Relaxed structures from a DFT study of P at the Σ7 (0001) twist grain boundary in hcp Ru

They can include metastable forms and reference structures, such as a clean host or a free molecule. Learned potentials proposed many of the starting structures, and made any amorphous part.

A periodic cell (PRu252), relaxed in r2SCAN with the first 42 atoms held:
253
Lattice="12.3917 0 0 -6.1959 10.7316 0 0 0 25.8435" pbc="T T T"
Ru 8.261 0 1.094
Ru 2.065 3.577 1.094
Ru -4.131 7.154 1.094
Ru 5.596 0.525 1.155
Ru 2.943 1.006 1.155
Ru 0.365 1.547 1.186
Ru 10.049 2.046 1.155
Ru 7.354 2.487 1.186
Ru 4.674 3.119 1.186
Ru -0.6 4.102 1.155
Ru 9.139 4.584 1.155
Ru 6.561 5.124 1.186
Ru 3.853 5.623 1.155
Ru 1.158 6.065 1.186
Ru -1.523 6.697 1.186
Ru 5.596 7.679 1.155
Ru 2.943 8.161 1.155
Ru 0.365 8.702 1.186
Ru -2.343 9.2 1.155
Ru -5.039 9.642 1.186
Ru 4.674 10.274 1.186
Ru 4.131 0 24.749
Ru 6.796 0.525 24.688
Ru 9.449 1.006 24.688
Ru -0.365 1.547 24.658
Ru 2.343 2.046 24.688
Ru 5.038 2.487 24.658
Ru 7.718 3.119 24.658
Ru -2.065 3.577 24.749
Ru 0.6 4.102 24.688
Ru 3.253 4.584 24.688
Ru 5.831 5.124 24.658
Ru 8.539 5.623 24.688
Ru -1.158 6.065 24.658
Ru 1.522 6.697 24.658
Ru 4.131 7.154 24.749
Ru 6.796 7.679 24.688
Ru -2.943 8.161 24.688
Ru -0.365 8.702 24.658
Ru 2.343 9.2 24.688
Ru 5.038 9.642 24.658
Ru -4.674 10.274 24.658
Ru 1.469 0.496 3.25
Ru 8.546 1.526 3.249
Ru 5.864 2.043 3.249
Ru 3.22 2.552 3.249
Ru 0.574 3.075 3.25
Ru 7.665 4.072 3.247
Ru 5.009 4.618 3.249
Ru -0.331 5.622 3.249
Ru -2.977 6.131 3.249
Ru 6.77 6.652 3.249
Ru 1.469 7.649 3.248
Ru 5.865 9.197 3.248
Ru 3.219 9.706 3.247
Ru 0.572 10.23 3.248
Ru 4.113 0 3.292
Ru 11.205 1.04 3.252
Ru 10.308 3.579 3.29
Ru 2.352 5.104 3.251
Ru 4.113 7.154 3.29
Ru -1.187 8.195 3.25
Ru -3.845 8.681 3.252
Ru 2.03 10.729 5.348
Ru 5.572 0.508 5.372
Ru 2.922 1.02 5.372
Ru 0.27 1.532 5.374
Ru 9.993 2.045 5.367
Ru 7.336 2.55 5.376
Ru 4.686 3.072 5.379
Ru 2.033 3.58 5.355
Ru -0.622 4.091 5.37
Ru 9.111 4.603 5.367
Ru 6.465 5.111 5.383
Ru 3.803 5.624 5.37
Ru 1.143 6.127 5.376
Ru -1.512 6.651 5.38
Ru 8.229 7.155 5.356
Ru 5.573 7.658 5.37
Ru 2.918 8.172 5.368
Ru 0.269 8.687 5.383
Ru -2.394 9.201 5.37
Ru -5.047 9.704 5.379
Ru 4.679 10.223 5.377
Ru 1.427 0.507 7.512
Ru 11.153 1.023 7.501
Ru 8.488 1.529 7.514
Ru 5.838 2.043 7.517
Ru 3.195 2.554 7.51
Ru 0.537 3.073 7.512
Ru 10.272 3.591 7.506
Ru 7.617 4.083 7.513
Ru 4.967 4.605 7.518
Ru 2.311 5.114 7.525
Ru -0.357 5.629 7.516
Ru -3.008 6.136 7.532
Ru 6.738 6.642 7.529
Ru 4.081 7.15 7.544
Ru 1.421 7.657 7.517
Ru -1.231 8.184 7.521
Ru -3.886 8.686 7.53
Ru 5.854 9.188 7.489
Ru 3.174 9.696 7.516
Ru 0.536 10.219 7.528
Ru -2.116 10.729 7.55
Ru 8.198 0 9.606
Ru 2.907 1.033 9.641
Ru 0.23 1.538 9.612
Ru 9.906 2.089 9.577
Ru 7.287 2.538 9.644
Ru 2.021 3.584 9.585
Ru -0.682 4.102 9.624
Ru 9.084 4.599 9.648
Ru 3.764 5.627 9.647
Ru 1.1 6.11 9.642
Ru 8.199 7.158 9.618
Ru -5.093 9.683 9.643
Ru 4.636 10.161 9.573
Ru 5.546 0.503 9.665
Ru 4.642 3.083 9.655
Ru 6.441 5.109 9.661
Ru -1.556 6.669 9.661
Ru 5.548 7.652 9.655
Ru 2.878 8.153 9.653
Ru 0.244 8.686 9.666
Ru -2.44 9.209 9.651
Ru 10.884 0.937 11.529
Ru 0.55 3.226 11.643
Ru 1.506 0.434 11.666
Ru 5.732 2.036 11.746
Ru 7.626 4.039 11.722
Ru 4.954 4.659 11.727
Ru -0.466 5.623 11.745
Ru 1.415 7.6 11.724
Ru -1.244 8.251 11.732
Ru 5.744 9.178 11.726
Ru 4.083 0.017 11.826
Ru 8.419 1.551 11.779
Ru 3.198 2.569 11.756
Ru 10.24 3.612 11.8
Ru 2.282 5.111 11.77
Ru -3.014 6.121 11.759
Ru 6.732 6.629 11.754
Ru 4.079 7.176 11.829
Ru -3.942 8.679 11.777
Ru 3.169 9.655 11.757
Ru 0.539 10.202 11.751
P -0.001 1.519 12.923
Ru 8.308 0.017 14.017
Ru 2.15 3.613 14.045
Ru -4.08 7.177 14.015
Ru 3.971 1.551 14.066
Ru 6.66 2.035 14.099
Ru 9.193 2.569 14.088
Ru 4.765 4.04 14.123
Ru 7.435 4.659 14.117
Ru -2.282 5.11 14.074
Ru 0.465 5.624 14.1
Ru 3.014 6.119 14.085
Ru 5.66 6.63 14.091
Ru -1.416 7.6 14.121
Ru 1.24 8.25 14.113
Ru 3.94 8.679 14.067
Ru 6.647 9.176 14.118
Ru -3.169 9.654 14.085
Ru -0.54 10.202 14.094
Ru 10.884 0.434 14.178
Ru -0.55 3.227 14.201
Ru 1.507 0.937 14.315
Ru 4.193 0.001 16.238
Ru 6.846 0.504 16.179
Ru 9.486 1.033 16.203
Ru -0.23 1.538 16.232
Ru 5.105 2.539 16.199
Ru 7.75 3.083 16.189
Ru 0.682 4.103 16.221
Ru 3.308 4.6 16.196
Ru 5.95 5.11 16.184
Ru 8.628 5.628 16.196
Ru -1.099 6.11 16.201
Ru 1.557 6.669 16.184
Ru 4.192 7.159 16.225
Ru 6.844 7.652 16.189
Ru -2.878 8.154 16.191
Ru -0.244 8.687 16.18
Ru 2.44 9.21 16.193
Ru 5.093 9.684 16.201
Ru 2.486 2.089 16.267
Ru -2.021 3.585 16.258
Ru -4.636 10.162 16.271
Ru 10.964 0.507 18.332
Ru 1.237 1.023 18.343
Ru 3.903 1.529 18.33
Ru 6.552 2.043 18.327
Ru 9.195 2.553 18.334
Ru -0.539 3.072 18.332
Ru 2.119 3.591 18.337
Ru 4.773 4.083 18.331
Ru 7.423 4.604 18.326
Ru -2.312 5.114 18.319
Ru 0.356 5.629 18.328
Ru 3.006 6.135 18.313
Ru 5.652 6.641 18.316
Ru -4.082 7.15 18.3
Ru -1.423 7.657 18.328
Ru 1.229 8.183 18.323
Ru 3.884 8.686 18.315
Ru -3.176 9.695 18.328
Ru -0.538 10.219 18.316
Ru 2.114 10.73 18.294
Ru 6.536 9.187 18.355
Ru 6.82 0.509 20.471
Ru 9.47 1.02 20.472
Ru -0.27 1.533 20.47
Ru 2.4 2.045 20.476
Ru 5.057 2.551 20.468
Ru 7.706 3.073 20.464
Ru -2.033 3.58 20.488
Ru 0.622 4.091 20.474
Ru 3.281 4.604 20.476
Ru 5.928 5.111 20.461
Ru 8.59 5.624 20.473
Ru -1.143 6.127 20.468
Ru 1.513 6.652 20.464
Ru 4.162 7.155 20.488
Ru 6.82 7.658 20.473
Ru -2.918 8.172 20.476
Ru -0.268 8.687 20.461
Ru 2.394 9.2 20.473
Ru 5.048 9.704 20.465
Ru -4.679 10.223 20.467
Ru -2.03 10.729 20.496
Ru 8.278 -0.001 22.552
Ru 10.921 0.495 22.594
Ru 1.186 1.039 22.593
Ru 3.843 1.525 22.595
Ru 6.527 2.042 22.595
Ru 9.17 2.551 22.595
Ru -0.575 3.074 22.594
Ru 2.083 3.578 22.555
Ru 4.726 4.071 22.597
Ru 7.382 4.616 22.595
Ru -2.353 5.102 22.593
Ru 0.33 5.621 22.595
Ru 2.975 6.13 22.595
Ru 5.62 6.652 22.595
Ru -4.114 7.153 22.555
Ru -1.47 7.649 22.596
Ru 1.186 8.194 22.594
Ru 3.843 8.68 22.592
Ru 6.525 9.196 22.596
Ru -3.22 9.705 22.596
Ru -0.573 10.229 22.595

A slab (PRu252), relaxed in r2SCAN with the first 42 atoms held:
253
Lattice="12.3917 0 0 -6.1959 10.7316 0 0 0 36.44" pbc="T T F"
Ru -0.404 1.616 17.037
Ru 4.999 2.562 17.022
Ru 7.678 3.186 17.038
Ru 5.791 5.193 17.037
Ru -1.197 6.139 17.022
Ru 1.482 6.764 17.038
Ru -0.404 8.771 17.037
Ru 4.999 9.717 17.022
Ru -4.714 10.341 17.038
Ru 4.094 0.047 17.108
Ru 6.776 0.592 17.065
Ru 9.41 1.075 17.054
Ru 2.312 2.092 17.068
Ru 10.29 3.625 17.108
Ru 0.58 4.17 17.065
Ru 3.214 4.652 17.054
Ru 8.508 5.67 17.068
Ru 4.094 7.202 17.108
Ru 6.776 7.747 17.065
Ru -2.982 8.229 17.054
Ru 2.312 9.247 17.068
Ru 2.089 3.521 19.33
Ru 8.285 7.098 19.33
Ru 2.089 10.676 19.33
Ru 5.636 0.456 19.384
Ru 2.968 0.955 19.371
Ru 0.403 1.478 19.4
Ru 10.098 1.994 19.373
Ru 7.394 2.418 19.402
Ru 4.719 3.048 19.416
Ru -0.56 4.034 19.384
Ru 9.164 4.532 19.371
Ru 6.599 5.055 19.4
Ru 3.901 5.571 19.373
Ru 1.198 5.995 19.402
Ru -1.477 6.625 19.416
Ru 5.636 7.611 19.384
Ru 2.968 8.11 19.371
Ru 0.403 8.633 19.4
Ru -2.294 9.148 19.373
Ru -4.998 9.573 19.402
Ru 4.719 10.202 19.416
Ru 8.22 0.07 6.501
Ru 10.874 0.58 6.504
Ru 1.14 1.095 6.504
Ru 3.794 1.605 6.503
Ru 6.452 2.114 6.504
Ru 9.104 2.625 6.502
Ru -0.629 3.136 6.503
Ru 2.024 3.647 6.501
Ru 4.678 4.158 6.504
Ru 7.335 4.672 6.504
Ru -2.401 5.182 6.503
Ru 0.256 5.691 6.504
Ru 2.908 6.202 6.503
Ru 5.567 6.713 6.503
Ru -4.172 7.225 6.501
Ru -1.517 7.735 6.504
Ru 1.14 8.249 6.504
Ru 3.794 8.759 6.503
Ru 6.452 9.268 6.504
Ru -3.288 9.779 6.503
Ru -0.629 10.29 6.503
Ru 4.091 0.07 8.549
Ru 6.746 0.582 8.547
Ru 9.402 1.094 8.547
Ru -0.335 1.603 8.546
Ru 2.321 2.114 8.548
Ru 4.976 2.626 8.545
Ru 7.632 3.137 8.546
Ru -2.105 3.647 8.549
Ru 0.55 4.159 8.547
Ru 3.207 4.671 8.547
Ru 5.861 5.181 8.546
Ru 8.517 5.691 8.548
Ru -1.22 6.203 8.545
Ru 1.436 6.714 8.546
Ru 4.091 7.224 8.549
Ru 6.746 7.736 8.547
Ru -2.989 8.248 8.547
Ru -0.335 8.758 8.546
Ru 2.321 9.269 8.548
Ru 4.976 9.78 8.545
Ru -4.76 10.291 8.546
Ru 8.222 0.069 10.673
Ru 10.877 0.581 10.687
Ru 1.142 1.091 10.684
Ru 3.795 1.601 10.68
Ru 6.451 2.112 10.685
Ru 9.108 2.624 10.68
Ru -0.63 3.136 10.679
Ru 2.026 3.646 10.673
Ru 4.681 4.158 10.687
Ru 7.338 4.668 10.684
Ru -2.401 5.178 10.679
Ru 0.256 5.689 10.686
Ru 2.912 6.201 10.68
Ru 5.566 6.713 10.679
Ru -4.17 7.223 10.673
Ru -1.515 7.735 10.687
Ru 1.142 8.245 10.684
Ru 3.795 8.755 10.68
Ru 6.451 9.267 10.686
Ru -3.284 9.778 10.68
Ru -0.63 10.29 10.679
Ru 4.094 0.066 12.846
Ru 6.75 0.579 12.835
Ru 9.401 1.09 12.837
Ru -0.34 1.601 12.832
Ru 2.324 2.111 12.836
Ru 4.982 2.618 12.83
Ru 7.636 3.142 12.833
Ru -2.102 3.643 12.846
Ru 0.554 4.156 12.835
Ru 3.205 4.667 12.837
Ru 5.856 5.179 12.833
Ru 8.52 5.688 12.836
Ru -1.214 6.195 12.831
Ru 1.44 6.719 12.832
Ru 4.094 7.22 12.846
Ru 6.75 7.733 12.835
Ru -2.99 8.245 12.837
Ru -0.34 8.756 12.833
Ru 2.324 9.265 12.836
Ru 4.982 9.772 12.831
Ru -4.756 10.296 12.833
Ru 8.223 0.061 14.926
Ru 2.027 3.638 14.926
Ru 8.223 7.215 14.925
Ru 10.869 0.563 14.966
Ru 1.133 1.105 14.961
Ru 3.791 1.589 14.961
Ru 6.475 2.108 14.961
Ru 9.115 2.619 14.969
Ru -0.623 3.143 14.962
Ru 4.673 4.14 14.966
Ru 7.329 4.682 14.962
Ru -2.405 5.167 14.961
Ru 0.279 5.685 14.961
Ru 2.919 6.196 14.969
Ru 5.572 6.72 14.962
Ru -1.522 7.717 14.966
Ru 1.133 8.26 14.961
Ru 3.791 8.744 14.961
Ru 6.475 9.262 14.962
Ru -3.277 9.773 14.969
Ru -0.624 10.297 14.962
Ru 1.524 0.43 21.476
Ru 11.259 0.977 21.478
Ru 8.606 1.466 21.477
Ru 5.921 1.978 21.474
Ru 3.273 2.489 21.484
Ru 0.627 3.007 21.476
Ru 10.36 3.514 21.514
Ru 7.718 4.006 21.477
Ru 5.062 4.554 21.476
Ru 2.41 5.045 21.483
Ru -0.274 5.554 21.471
Ru -2.923 6.067 21.477
Ru 6.825 6.584 21.469
Ru 4.162 7.091 21.514
Ru 1.523 7.583 21.479
Ru -1.133 8.131 21.476
Ru -3.787 8.621 21.476
Ru 5.921 9.132 21.471
Ru 3.271 9.644 21.477
Ru 0.63 10.163 21.469
Ru -2.033 10.67 21.514
Ru 5.643 0.444 23.602
Ru 2.99 0.957 23.608
Ru 0.34 1.464 23.612
Ru 10.071 1.98 23.604
Ru 7.413 2.482 23.606
Ru 4.758 3.006 23.613
Ru 2.103 3.513 23.586
Ru -0.554 4.019 23.608
Ru 9.184 4.534 23.601
Ru 6.538 5.042 23.605
Ru 3.874 5.558 23.61
Ru 1.215 6.061 23.612
Ru -1.44 6.584 23.607
Ru -4.093 7.091 23.592
Ru 5.643 7.598 23.601
Ru 2.989 8.112 23.603
Ru 0.342 8.621 23.606
Ru -2.32 9.134 23.603
Ru -4.981 9.637 23.605
Ru 4.755 10.16 23.608
Ru 2.103 10.668 23.594
Ru 1.514 0.446 25.741
Ru 5.052 4.534 25.74
Ru -0.256 5.554 25.738
Ru 11.251 0.956 25.76
Ru 8.594 1.465 25.763
Ru 5.939 1.979 25.758
Ru 3.281 2.49 25.764
Ru 0.63 3.002 25.764
Ru -2.025 3.513 25.77
Ru 7.709 4.022 25.752
Ru 2.399 5.041 25.765
Ru -2.914 6.066 25.757
Ru 6.824 6.578 25.756
Ru 4.169 7.085 25.77
Ru 1.512 7.599 25.76
Ru -1.143 8.111 25.752
Ru -3.798 8.621 25.757
Ru 5.939 9.131 25.75
Ru 3.281 9.644 25.762
Ru 0.63 10.156 25.761
Ru -2.03 10.666 25.771
Ru 5.644 0.445 27.888
Ru 2.986 0.957 27.895
Ru 0.337 1.464 27.896
Ru 10.072 1.978 27.887
Ru 7.418 2.488 27.892
Ru 4.76 3.002 27.896
Ru 2.104 3.51 27.875
Ru -0.547 4.023 27.896
Ru 9.181 4.532 27.888
Ru 6.535 5.047 27.895
Ru 3.875 5.55 27.895
Ru 1.216 6.063 27.896
Ru -1.442 6.578 27.896
Ru -4.092 7.087 27.886
Ru 5.648 7.602 27.889
Ru 2.99 8.107 27.887
Ru 0.333 8.623 27.892
Ru -2.318 9.127 27.889
Ru -4.976 9.636 27.895
Ru 4.758 10.15 27.893
Ru 2.104 10.665 27.894
Ru 1.504 0.394 29.933
Ru 11.243 0.957 29.94
Ru 8.606 1.464 29.937
Ru 5.942 1.971 29.94
Ru -2.024 3.512 29.943
Ru 7.7 4.018 29.936
Ru 5.104 4.55 29.932
Ru -0.295 5.588 29.933
Ru -2.916 6.054 29.936
Ru 6.816 6.585 29.937
Ru 4.169 7.082 29.942
Ru 1.518 7.603 29.941
Ru -1.133 8.103 29.935
Ru -3.784 8.624 29.936
Ru 5.942 9.141 29.935
Ru 3.276 9.636 29.936
Ru 0.626 10.164 29.937
Ru -2.031 10.668 29.943
Ru 3.38 2.406 30
Ru 0.508 2.958 30
Ru 2.424 5.168 29.999
P 2.103 3.511 31.54

A slab (PRu252), relaxed in r2SCAN with the first 42 atoms held:
253
Lattice="12.3917 0 0 -6.1959 10.7316 0 0 0 36.44" pbc="T T F"
Ru -0.404 1.616 17.037
Ru 4.999 2.562 17.022
Ru 7.678 3.186 17.038
Ru 5.791 5.193 17.037
Ru -1.197 6.139 17.022
Ru 1.482 6.764 17.038
Ru -0.404 8.771 17.037
Ru 4.999 9.717 17.022
Ru -4.714 10.341 17.038
Ru 4.094 0.047 17.108
Ru 6.776 0.592 17.065
Ru 9.41 1.075 17.054
Ru 2.312 2.092 17.068
Ru 10.29 3.625 17.108
Ru 0.58 4.17 17.065
Ru 3.214 4.652 17.054
Ru 8.508 5.67 17.068
Ru 4.094 7.202 17.108
Ru 6.776 7.747 17.065
Ru -2.982 8.229 17.054
Ru 2.312 9.247 17.068
Ru 2.089 3.521 19.33
Ru 8.285 7.098 19.33
Ru 2.089 10.676 19.33
Ru 5.636 0.456 19.384
Ru 2.968 0.955 19.371
Ru 0.403 1.478 19.4
Ru 10.098 1.994 19.373
Ru 7.394 2.418 19.402
Ru 4.719 3.048 19.416
Ru -0.56 4.034 19.384
Ru 9.164 4.532 19.371
Ru 6.599 5.055 19.4
Ru 3.901 5.571 19.373
Ru 1.198 5.995 19.402
Ru -1.477 6.625 19.416
Ru 5.636 7.611 19.384
Ru 2.968 8.11 19.371
Ru 0.403 8.633 19.4
Ru -2.294 9.148 19.373
Ru -4.998 9.573 19.402
Ru 4.719 10.202 19.416
Ru 8.219 0.064 6.5
Ru 10.873 0.575 6.503
Ru 1.139 1.089 6.503
Ru 3.793 1.599 6.502
Ru 6.451 2.108 6.503
Ru 9.103 2.619 6.501
Ru -0.63 3.13 6.501
Ru 2.023 3.641 6.5
Ru 4.677 4.152 6.503
Ru 7.334 4.666 6.503
Ru -2.402 5.176 6.502
Ru 0.255 5.685 6.503
Ru 2.907 6.196 6.501
Ru 5.566 6.707 6.502
Ru 8.219 7.219 6.5
Ru -1.518 7.729 6.503
Ru 1.138 8.243 6.503
Ru 3.793 8.754 6.502
Ru 6.451 9.262 6.503
Ru -3.289 9.773 6.501
Ru -0.63 10.284 6.502
Ru 4.09 0.065 8.548
Ru 6.745 0.576 8.546
Ru 9.401 1.088 8.546
Ru -0.336 1.598 8.544
Ru 2.32 2.109 8.547
Ru 4.975 2.621 8.544
Ru 7.631 3.131 8.544
Ru 10.286 3.642 8.548
Ru 0.549 4.154 8.546
Ru 3.206 4.666 8.546
Ru 5.86 5.175 8.544
Ru 8.516 5.686 8.547
Ru -1.221 6.198 8.544
Ru 1.435 6.709 8.544
Ru 4.09 7.219 8.548
Ru 6.745 7.731 8.546
Ru -2.99 8.243 8.546
Ru -0.336 8.752 8.544
Ru 2.321 9.263 8.546
Ru 4.975 9.775 8.544
Ru -4.761 10.286 8.544
Ru 8.221 0.064 10.672
Ru 10.876 0.577 10.686
Ru 1.141 1.086 10.683
Ru 3.794 1.597 10.679
Ru 6.451 2.108 10.684
Ru 9.107 2.619 10.679
Ru -0.631 3.131 10.678
Ru 2.025 3.641 10.672
Ru 4.68 4.154 10.686
Ru 7.337 4.663 10.683
Ru -2.402 5.174 10.678
Ru 0.255 5.685 10.685
Ru 2.911 6.196 10.679
Ru 5.565 6.709 10.678
Ru 8.221 7.219 10.672
Ru -1.516 7.731 10.686
Ru 1.141 8.241 10.683
Ru 3.794 8.751 10.679
Ru 6.451 9.262 10.685
Ru -3.284 9.774 10.679
Ru -0.631 10.286 10.678
Ru 4.094 0.063 12.846
Ru 6.749 0.575 12.834
Ru 9.401 1.087 12.836
Ru -0.34 1.598 12.832
Ru 2.324 2.108 12.836
Ru 4.982 2.615 12.83
Ru 7.635 3.139 12.832
Ru -2.102 3.64 12.845
Ru 0.554 4.153 12.834
Ru 3.205 4.664 12.836
Ru 5.856 5.175 12.832
Ru 8.52 5.685 12.836
Ru -1.214 6.192 12.83
Ru 1.439 6.716 12.832
Ru 4.094 7.217 12.845
Ru 6.749 7.73 12.834
Ru -2.991 8.241 12.836
Ru -0.34 8.753 12.832
Ru 2.324 9.262 12.836
Ru 4.982 9.769 12.83
Ru -4.757 10.293 12.832
Ru 8.223 0.059 14.925
Ru 2.027 3.636 14.925
Ru 8.223 7.213 14.925
Ru 10.869 0.562 14.966
Ru 1.133 1.103 14.961
Ru 3.791 1.588 14.961
Ru 6.474 2.106 14.961
Ru 9.115 2.618 14.969
Ru -0.624 3.141 14.961
Ru 4.673 4.139 14.966
Ru 7.329 4.681 14.961
Ru -2.405 5.165 14.96
Ru 0.278 5.683 14.961
Ru 2.919 6.195 14.968
Ru 5.572 6.718 14.961
Ru -1.523 7.716 14.966
Ru 1.133 8.258 14.961
Ru 3.791 8.742 14.961
Ru 6.475 9.261 14.961
Ru -3.277 9.772 14.969
Ru -0.624 10.296 14.961
Ru 1.522 0.43 21.477
Ru 11.257 0.978 21.478
Ru 8.605 1.467 21.477
Ru 5.921 1.979 21.473
Ru 3.271 2.491 21.477
Ru 0.628 3.009 21.47
Ru 10.359 3.516 21.514
Ru 7.719 4.007 21.478
Ru 5.062 4.555 21.476
Ru 2.409 5.046 21.48
Ru -0.275 5.556 21.47
Ru -2.925 6.067 21.479
Ru 6.824 6.585 21.47
Ru 4.161 7.092 21.517
Ru 1.523 7.584 21.48
Ru -1.134 8.132 21.477
Ru -3.786 8.621 21.476
Ru 5.92 9.132 21.472
Ru 3.271 9.645 21.476
Ru 0.629 10.163 21.47
Ru -2.033 10.671 21.513
Ru 5.642 0.446 23.601
Ru 2.988 0.96 23.601
Ru 0.34 1.467 23.606
Ru 10.069 1.982 23.604
Ru 7.41 2.485 23.607
Ru 4.755 3.009 23.61
Ru 2.102 3.518 23.591
Ru -0.554 4.022 23.604
Ru 9.184 4.537 23.603
Ru 6.536 5.045 23.608
Ru 3.87 5.561 23.608
Ru 1.218 6.063 23.611
Ru -1.44 6.586 23.61
Ru -4.094 7.092 23.592
Ru 5.64 7.598 23.601
Ru 2.987 8.111 23.607
Ru 0.343 8.62 23.605
Ru -2.323 9.137 23.603
Ru -4.982 9.64 23.605
Ru 4.755 10.163 23.61
Ru 2.101 10.67 23.594
Ru 5.936 9.136 25.75
Ru 1.512 0.449 25.754
Ru 11.246 0.957 25.755
Ru 8.591 1.467 25.761
Ru 5.936 1.982 25.753
Ru 3.282 2.492 25.757
Ru 0.624 3.007 25.757
Ru -2.027 3.515 25.768
Ru 7.706 4.027 25.756
Ru 5.051 4.537 25.753
Ru 2.397 5.046 25.779
Ru -0.259 5.557 25.751
Ru -2.914 6.069 25.76
Ru 6.822 6.578 25.757
Ru 4.166 7.091 25.785
Ru 1.512 7.603 25.774
Ru -1.146 8.111 25.751
Ru -3.799 8.624 25.759
Ru 3.28 9.646 25.758
Ru 0.63 10.159 25.757
Ru -2.03 10.668 25.766
Ru 5.645 0.448 27.892
Ru 2.988 0.958 27.892
Ru 0.33 1.47 27.894
Ru 10.067 1.981 27.889
Ru 7.414 2.491 27.89
Ru 4.754 3 27.898
Ru 2.099 3.498 27.863
Ru -0.55 4.022 27.897
Ru 9.182 4.535 27.888
Ru 6.529 5.051 27.899
Ru 3.873 5.556 27.898
Ru 1.215 6.068 27.899
Ru -1.439 6.583 27.897
Ru -4.094 7.089 27.89
Ru 5.659 7.607 27.863
Ru 2.988 8.116 27.897
Ru 0.319 8.633 27.865
Ru -2.326 9.133 27.892
Ru -4.979 9.647 27.894
Ru 4.761 10.155 27.898
Ru 2.098 10.667 27.895
Ru 1.51 0.442 29.935
Ru 11.248 0.964 29.937
Ru 8.591 1.466 29.937
Ru 5.937 1.979 29.937
Ru 3.288 2.486 29.933
Ru 0.621 3.003 29.935
Ru -2.025 3.516 29.939
Ru 7.705 4.028 29.936
Ru 5.08 4.513 29.941
Ru -0.297 5.545 29.94
Ru -2.916 6.067 29.938
Ru 6.822 6.577 29.934
Ru -1.152 8.112 29.932
Ru -3.794 8.627 29.937
Ru 5.936 9.141 29.931
Ru 3.289 9.684 29.942
Ru 0.626 10.161 29.934
Ru -2.033 10.672 29.937
Ru 2.394 5.06 30
Ru 4.157 7.084 30.002
Ru 1.524 7.596 29.996
P 2.691 6.581 31.728
